Relaxed structures: amorphous Si87Al13 oxynitride with 23% N

A learned potential made each cell by melting and quenching, and set its density. DFT then relaxed only the atoms.

A cell of the glass (Al4N12O40Si26), relaxed in r2SCAN:
82
Lattice="10.3093 0 0 0 10.3093 0 0 0 10.3093" pbc="T T T"
N 10.092 5.745 0.04
O 0.362 8.548 0.04
Si 1.925 8.969 0.007
O 4.704 0.679 0.063
Si 3.18 1.416 0.103
Al 9.412 2.555 0.139
O 2.107 0.236 0.334
O 2.355 5.163 0.633
O 6.656 5.901 0.655
Si 9.976 7.284 0.776
Si 3.589 4.206 1
O 8.467 7.783 1.073
N 5.894 8.694 1.063
O 8.458 1.657 1.309
O 0.292 3.371 1.299
Si 0.869 5.182 1.34
Si 6.95 7.324 1.277
O 2.671 8.227 1.277
N 2.941 2.609 1.41
O 6.247 2.814 1.983
N 0.607 6.758 2.132
O 4.456 4.746 2.283
Si 1.504 2.835 2.449
Si 7.376 1.716 2.494
Si 1.845 7.852 2.673
Si 5.92 9.134 2.745
O 6.692 0.24 2.852
O 1.461 4.467 2.873
Si 5.659 3.961 3.002
O 1.079 9.274 3.044
O 6.74 7.536 3.053
N 6.986 4.884 3.709
N 1.219 1.765 3.787
O 4.755 8.942 3.836
O 7.923 2.325 3.936
N 2.711 7.159 3.993
Si 0.73 0.083 4.132
Al 1.825 5.507 4.354
N 5.428 3.161 4.511
Si 6.779 6.393 4.459
Si 7.115 3.46 4.81
O 2.912 4.277 4.826
O 9.548 10.184 4.791
Si 4.056 7.825 4.885
O 0.333 5.586 5.235
O 8.1 6.585 5.351
N 5.328 6.658 5.406
O 1.682 0.041 5.46
Si 1.922 1.653 5.518
Si 4.087 3.459 5.508
O 3.474 1.958 5.76
Si 9.583 6.445 6.05
O 10.067 7.99 6.07
Si 9.271 9.371 6.193
O 7.599 3.698 6.34
O 3.683 8.641 6.276
O 7.625 9.402 6.533
O 1.099 2.26 6.772
N 4.483 4.238 6.937
Si 5.081 5.832 7.038
O 7.817 1.529 7.594
O 9.428 5.945 7.596
O 9.569 9.983 7.709
O 3.887 6.661 7.794
Si 7.581 3.07 7.88
Si 3.713 8.259 7.871
Si 7.955 10.278 7.914
O 6.309 5.806 8.102
Si 1.285 2.571 8.383
Al 4.359 3.329 8.491
O 0.884 4.166 8.48
O 6.16 3.138 8.689
O 4.954 8.93 8.684
Si 9.826 4.98 8.835
O 2.446 8.626 8.814
N 2.925 2.257 8.926
N 8.502 3.85 9.152
O 0.2 1.825 9.32
O 7.127 10.013 9.291
Al 6.419 4.839 9.571
Si 5.639 9.691 9.936
O 4.612 4.291 10.033

A cell of the glass (Al4N12O40Si26), relaxed in r2SCAN:
82
Lattice="10.3093 0 0 0 10.3093 0 0 0 10.3093" pbc="T T T"
O 0.62 9.033 0.049
O 0.924 4.553 0.108
Al 4.343 1.227 0.151
N 8.711 3.208 0.476
O 8.029 6.711 0.537
Si 4.696 4.106 0.73
O 2.993 8.598 0.986
O 8.386 9.784 1.209
O 5.849 5.081 1.435
O 3.513 0.733 1.555
Si 8.751 2.594 2.102
Si 8.11 7.202 2.113
O 10.074 1.676 2.201
Si 2.916 9.683 2.242
O 4.159 3.693 2.278
O 9.655 7.606 2.438
O 7.447 1.587 2.566
N 6.939 8.374 2.663
N 1.245 9.651 2.739
Si 7.629 10.016 2.75
Si 5.236 4.744 2.941
Si 0.14 0.557 3.34
O 8.816 3.744 3.325
Si 0.58 8.164 3.344
N 7.579 6.182 3.499
O 1.514 6.825 3.649
O 3.866 9.3 3.561
O 9.004 10.095 3.671
O 6.173 0.137 3.924
O 6.342 3.843 3.907
N 4.854 6.137 3.854
Si 6.253 7.296 3.883
Si 7.801 4.663 4.19
Al 6.282 1.918 4.265
O 0.732 1.327 4.572
O 4.594 2.031 4.762
Si 4.929 9.621 4.788
O 0.499 8.467 4.992
Si 1.397 7.118 5.302
N 5.879 8.205 5.309
Si 4.027 5.96 5.396
O 3.051 4.649 5.547
O 7.336 1.864 5.648
O 2.986 7.17 5.789
O 7.974 4.881 5.919
Si 3.991 1.708 6.227
Al 0.61 1.834 6.188
O 0.478 3.721 6.302
O 0.478 6.24 6.253
N 4.202 10.27 6.286
O 5.293 5.656 6.395
N 2.416 2.204 6.66
Si 2.131 3.869 6.664
Si 7.912 1.012 6.892
O 9.519 1.076 6.887
Al 9.771 5.059 6.983
Si 6.511 8.377 6.966
O 7.356 9.764 6.954
Si 6.714 5.453 7.113
O 4.964 2.491 7.315
N 7.297 6.959 7.692
O 5.192 8.43 7.924
Si 4.068 9.59 7.92
O 2.192 4.698 8.071
O 6.54 4.345 8.259
N 7.388 1.802 8.418
Si 5.983 2.799 8.519
O 9.829 3.126 8.625
O 2.655 9.039 8.559
N 9.28 5.576 8.761
O 4.498 0.372 9.026
Si 8.331 6.941 9.178
O 8.745 8.51 9.201
Si 8.777 2.093 9.368
Si 2.149 5.267 9.594
O 1.896 6.842 9.626
O 9.56 0.734 9.652
Si 9.748 4.285 9.808
Si 2.056 8.409 9.955
N 5.201 2.786 10.101
O 3.566 4.961 10.287
Si 9.398 9.568 10.254

A cell of the glass (Al4N12O40Si26), relaxed in r2SCAN:
82
Lattice="10.3093 0 0 0 10.3093 0 0 0 10.3093" pbc="T T T"
Si 0.687 2.521 0.105
N 2.414 9.214 0.103
Al 5.963 9.843 0.087
Si 3.046 0.47 0.349
O 7.625 10.192 0.277
N 9.627 1.578 0.415
Si 9.224 10.197 0.382
Al 4.327 4.745 0.514
N 6.142 5.351 0.777
N 3.866 6.574 0.814
Si 2.553 7.604 0.876
Si 7.277 4.185 1.042
Si 5.516 6.888 1.048
O 0.796 3.863 1.068
N 10.054 8.974 1.333
O 8.701 4.584 1.601
O 5.309 9.735 1.631
O 3.737 3.574 1.673
O 6.714 2.927 1.864
N 3.174 0.809 2.021
Si 10.186 4.697 2.214
O 1.936 7.854 2.398
O 10.285 6.299 2.524
O 5.958 7.372 2.497
Si 0.29 7.945 2.624
Si 3.491 2.375 2.727
Si 4.571 0.112 2.874
Si 6.469 2.385 3.385
N 4.942 1.696 3.453
O 0.039 3.868 3.61
O 7.699 1.358 3.687
O 2.374 2.746 3.882
Si 5.847 7.952 3.994
O 4.959 9.318 4.037
N 10.095 8.699 4.133
O 7.396 8.076 4.418
Si 0.892 2.819 4.547
O 6.511 3.609 4.466
N 0.104 1.249 4.563
O 2.395 9.859 4.652
Si 0.763 9.978 4.842
Si 8.721 1.23 4.955
O 5.156 6.904 5.014
Si 8.718 8.544 5.207
O 8.468 2.571 5.843
Si 7.376 3.767 5.812
O 8.097 5.203 5.76
N 8.357 10.115 5.851
O 0.894 3.401 6.105
O 2.897 7.643 6.186
Si 2.514 9.228 6.222
Si 4.245 6.765 6.344
O 0.899 9.499 6.432
O 8.969 7.511 6.457
O 3.973 5.183 6.552
Si 8.617 6.056 7.038
O 5.952 0.673 7.066
Si 7.413 0.075 7.286
O 6.63 3.71 7.252
O 3.382 10.019 7.256
O 3.789 2.542 7.371
Si 0.704 4.055 7.586
O 9.941 5.273 7.588
O 5.037 7.38 7.639
Al 4.407 0.974 7.765
Si 3.7 4.087 7.752
O 7.168 8.927 8.055
O 8.193 1.13 8.196
O 2.141 4.422 8.21
N 7.324 6.098 8.266
Si 6.418 7.556 8.442
Si 6.445 4.57 8.635
O 0.059 3.066 8.834
N 4.788 4.434 9.035
Al 8.705 2.287 9.279
O 10.031 9.575 9.304
O 4.518 0.531 9.665
O 7.502 3.634 9.708
O 2.07 1.716 10.115
O 6.012 7.951 10.065
Si 0.751 8.719 10.208
O 1.221 7.137 10.252

A cell of the glass (Al4N12O40Si26), relaxed in r2SCAN:
82
Lattice="10.3093 0 0 0 10.3093 0 0 0 10.3093" pbc="T T T"
Si 2.075 1.454 0.004
O 5.932 0.615 0.294
O 0.922 5.426 0.287
N 2.396 3.008 0.489
N 2.093 8.457 0.46
Si 3.745 7.881 0.713
Si 9.045 9.512 0.979
N 8.692 0.904 1.058
O 9.794 3.327 1.089
O 1.625 0.612 1.296
Al 1.186 4.076 1.329
N 7.713 5.455 1.276
O 7.632 8.627 1.326
O 4.732 8.893 1.488
Al 6.149 9.87 1.624
O 3.783 6.627 1.82
Si 1.457 9.392 1.776
Si 8.639 4.202 2.036
O 10.175 9.137 2.083
Al 7.508 7.006 2.234
O 7.771 2.966 2.629
Si 8.197 1.376 2.692
O 1.736 4.171 2.986
O 9.613 4.936 3.088
N 6.94 0.317 3.165
O 2.238 9.181 3.164
Si 4.288 6.394 3.336
O 5.904 6.884 3.493
O 0.847 7.041 3.645
O 9.399 1.26 3.811
O 4.163 4.829 3.787
N 8.356 7.104 3.862
Si 2.862 3.852 4.029
O 3.242 2.268 4.081
Si 9.798 6.235 4.093
Si 1.984 8.006 4.256
O 3.408 7.233 4.41
Si 6.646 0.109 4.857
Si 7.002 7.245 4.854
O 5.083 0.498 5.079
O 6.71 8.791 5.282
Si 3.888 1.505 5.382
Si 9.306 1.595 5.408
O 10.076 5.805 5.593
O 9.73 3.105 5.719
O 2.332 4.217 5.678
O 1.582 8.674 5.667
N 7.646 1.166 5.879
O 6.854 6.116 6.03
O 2.776 0.664 6.194
O 4.441 2.808 6.202
Al 0.406 4.39 6.297
N 0.065 0.687 6.411
Si 1.486 10.039 6.527
Si 3.576 4.007 6.867
O 7.007 3.551 7.166
Si 6.361 5.061 7.223
N 4.607 5.298 7.299
Si 7.258 1.891 7.439
O 0.626 4.599 7.983
Si 10.197 0.759 8.13
O 5.887 1.239 8.076
O 2.91 3.404 8.191
N 1.143 9.79 8.207
N 8.661 1.485 8.506
O 0.913 7.13 8.639
N 6.463 5.635 8.881
Si 4.782 5.997 8.948
Si 0.329 5.68 9.128
O 9.017 5.79 9.211
Si 0.992 8.55 9.376
O 3.429 0.873 9.535
Si 5.059 1.335 9.502
O 0.529 1.624 9.488
O 4.413 7.484 9.549
Si 3.491 3.624 9.716
O 4.952 2.926 9.8
O 7.894 3.434 9.914
Si 7.733 5.096 9.897
O 3.794 5.178 9.919
O 9.77 9.013 9.922
Si 8.981 2.183 10.145

A cell of the glass (Al4N12O40Si26), relaxed in r2SCAN:
82
Lattice="10.3093 0 0 0 10.3093 0 0 0 10.3093" pbc="T T T"
O 7.344 2.247 0.05
O 8.811 6.171 0.068
O 4.618 1.589 0.328
O 7.32 8.297 0.676
Si 6.176 9.4 0.653
N 4.586 8.758 0.769
O 2.125 2.083 0.908
O 2.015 4.735 0.888
Al 0.772 3.189 0.997
O 0.963 7.052 0.971
Si 8.871 5.815 1.629
Si 5.887 5.962 1.664
O 6.48 0.192 1.834
O 4.748 4.864 1.761
N 9.734 4.397 1.882
O 7.347 5.568 2.17
Al 3.14 4.982 2.344
Si 4.098 8.083 2.292
O 10.302 1.911 2.47
O 2.896 6.908 2.457
Si 1.11 7.13 2.638
O 5.441 7.231 2.62
O 9.423 7.158 2.648
Si 7.633 0.642 2.845
O 8.756 9.793 2.869
Si 9.369 3.234 2.998
N 7.85 2.39 3.115
O 3.549 9.239 3.269
N 0.91 8.614 3.515
O 0.968 5.881 3.674
Si 9.466 8.533 3.675
O 1.876 0.872 4.046
O 5.189 2.856 4.032
N 2.879 4.226 3.983
Si 0.48 1.665 4.106
Si 2.212 9.594 4.154
O 6.885 0.621 4.379
Si 6.651 2.347 4.354
N 0.158 3.345 4.396
Si 1.334 4.585 4.622
O 9.72 0.853 4.979
Si 4.224 3.855 4.985
O 5.17 5.212 5.183
N 8.752 8.56 5.238
Al 8.297 0.015 5.512
O 2.6 9.38 5.713
O 7.046 2.891 5.822
O 4.494 7.624 5.879
O 7.114 6.646 6.095
O 1.306 4.992 6.202
Si 5.521 6.393 6.206
N 3.869 3.23 6.441
Si 8.403 7.526 6.586
Si 3.254 8.284 6.704
O 9.703 6.594 6.915
N 7.421 0.479 7.02
O 2.019 7.307 7.077
Si 7.137 2.125 7.228
Si 0.909 6.139 7.261
O 5.27 6.18 7.809
Si 4.043 3.046 8.004
O 8.313 2.811 8.076
N 7.953 8.235 8.134
O 3.864 8.851 8.114
O 5.73 2.308 8.272
Si 7.69 9.9 8.454
O 3.062 1.952 8.685
O 0.998 5.692 8.845
O 4.158 4.294 9.113
O 8.899 0.444 9.222
Si 4.596 5.849 9.23
Si 8.763 2.067 9.471
N 6.301 10.213 9.464
Al 7.667 7.224 9.679
Si 3.532 8.673 9.707
Si 5.984 1.54 9.809
N 3.259 6.862 9.769
O 10.069 2.732 9.998
O 2.626 10.014 10.028
Si 3.03 1.313 10.185
Si 1.773 6.082 10.221
O 5.941 6.192 10.245

A cell of the glass (Al4N12O40Si26), relaxed in r2SCAN:
82
Lattice="10.3093 0 0 0 10.3093 0 0 0 10.3093" pbc="T T T"
Si 1.146 0.755 0.138
Si 3.721 7.303 0.316
Si 5.267 3.296 0.426
Si 0.19 3.599 0.45
N 7.23 9.951 0.578
N 1.591 2.435 0.709
N 0.812 5.163 0.692
N 4.645 8.773 0.711
O 2.196 7.461 0.916
Si 6.342 8.433 0.916
N 6.668 2.455 1.129
O 4.56 6.214 1.115
O 0.984 9.903 1.186
O 3.393 0.919 1.377
O 7.618 5.1 1.351
O 9.335 3.127 1.464
Si 6.82 0.845 1.778
N 4.193 3.559 1.769
Si 7.808 3.577 1.884
Si 4.124 9.867 1.939
Si 3.01 2.374 2.009
Al 1.616 8.566 2.109
Si 1.157 5.691 2.319
O 6.811 7.983 2.407
O 5.503 0.224 2.53
Al 4.282 5.305 2.535
O 0.44 7.291 2.819
O 7.976 0.921 2.944
O 2.617 5.589 2.936
O 3.043 9.175 2.916
O 2.538 2.203 3.554
N 7.666 3.481 3.598
N 0.167 5.026 3.602
O 5.549 5.915 3.608
Si 6.633 7.105 3.766
Si 8.293 1.958 4.157
N 8.148 6.332 4.221
Si 9.877 6.555 4.167
O 9.907 2.239 4.276
Si 0.081 3.744 4.739
Si 7.794 4.718 4.807
O 6.251 8.157 4.947
Si 2.686 2.519 5.164
O 4.143 3.18 5.389
O 1.487 3.553 5.517
O 0.243 7.306 5.471
O 7.713 1.46 5.589
O 9.159 4.305 5.682
O 6.544 4.542 5.809
O 2.473 1.212 6.149
Si 5.255 3.788 6.437
O 2.645 6.89 6.566
Si 6.404 8.324 6.557
Si 1.203 7.593 6.793
O 6.272 9.951 6.895
Si 6.894 1.144 6.981
O 7.789 7.685 7.054
O 1.33 9.239 7.073
O 5.85 2.412 7.154
O 4.473 4.973 7.236
Si 1.531 0.551 7.311
O 0.087 1.354 7.265
O 5.136 7.58 7.266
Si 3.949 6.514 7.546
O 0.438 6.833 8.093
Al 8.859 7.198 8.344
N 7.962 1.087 8.376
Si 9.496 1.824 8.527
O 2.121 4.029 8.846
N 2.028 1.028 8.944
O 8.326 5.719 9.117
N 3.275 6.684 9.091
O 9.897 3.224 9.236
O 8.955 8.741 9.18
Si 2.637 2.632 9.428
Al 1.682 5.739 9.369
O 4.247 2.56 9.649
Si 8.32 10.127 9.584
O 9.815 0.788 9.88
O 5.957 4.52 9.873
Si 7.125 5.639 10.181
O 6.693 7.222 10.211
